Relaxed structures from a DFT study of the gas-phase reaction Ru(chd)(CO)2 + HOSiH2OSiH2OH → RuH(OSiH2OSiH2OH)(chd)(CO)2; second reactant: a molecular model of a pair of neighbouring silanols, surface modeled: silica, chd: 1,3-cyclohexadiene

They can include metastable forms and fragments. Learned potentials proposed many of the starting structures.

A free molecule (8 C, 14 H, 5 O, 1 Ru and 2 Si atoms, singlet), relaxed in ωB97X-D3(BJ):
30
pbc="F F F"
Ru -1.019 -0.89 0.545
C -0.951 -0.044 -1.828
H -1.443 -0.912 -2.275
C 0.429 0.259 -2.26
H 0.945 -0.471 -2.891
C 1.014 1.42 -1.928
H 2.031 1.631 -2.278
C 0.352 2.477 -1.087
H 0.483 3.449 -1.593
H 0.918 2.542 -0.146
C -1.142 2.235 -0.771
H -1.772 2.949 -1.331
H -1.33 2.427 0.294
C -1.678 0.869 -1.122
H -2.755 0.722 -1.008
C -1.12 -1.731 2.198
O -1.274 -2.236 3.211
C -2.173 -2.18 -0.146
O -2.893 -2.963 -0.574
H -2.263 -0.136 1.109
O 0.266 0.591 1.148
Si 1.308 0.379 2.337
H 0.679 0.299 3.685
H 2.346 1.445 2.333
O 2.121 -1.07 2.149
Si 1.979 -2.251 1.055
H 3.316 -2.582 0.508
H 1.3 -3.443 1.604
O 0.999 -1.778 -0.222
H 1.329 -1.011 -0.719

The reactants' complex (8 C, 14 H, 5 O, 1 Ru and 2 Si atoms, singlet), relaxed in ωB97X-D3(BJ):
30
pbc="F F F"
Ru 0.582 0.584 -0.635
C 1.203 1.104 1.362
H 2.079 0.615 1.795
C -0.089 0.486 1.416
H -0.247 -0.464 1.933
C -1.104 1.148 0.659
H -2.043 0.597 0.54
C -1.226 2.664 0.728
H -1.857 3.013 -0.104
H -1.762 2.94 1.653
C 0.159 3.332 0.681
H 0.331 3.944 1.584
H 0.232 4.023 -0.173
C 1.268 2.294 0.577
H 2.269 2.695 0.385
C 2.3 0.162 -1.349
O 3.354 -0.042 -1.744
C -0.015 1.724 -2.093
O -0.406 2.385 -2.933
O 0.979 -2.75 -1.533
H 0.758 -2.454 -2.422
Si 0.466 -1.767 -0.288
H 1.402 -2.16 0.801
H -0.325 -0.524 -1.439
O -1.025 -2.28 0.204
Si -1.599 -3.806 0.404
H -3.071 -3.755 0.533
H -0.982 -4.369 1.634
O -1.257 -4.735 -0.905
H -0.372 -4.603 -1.272
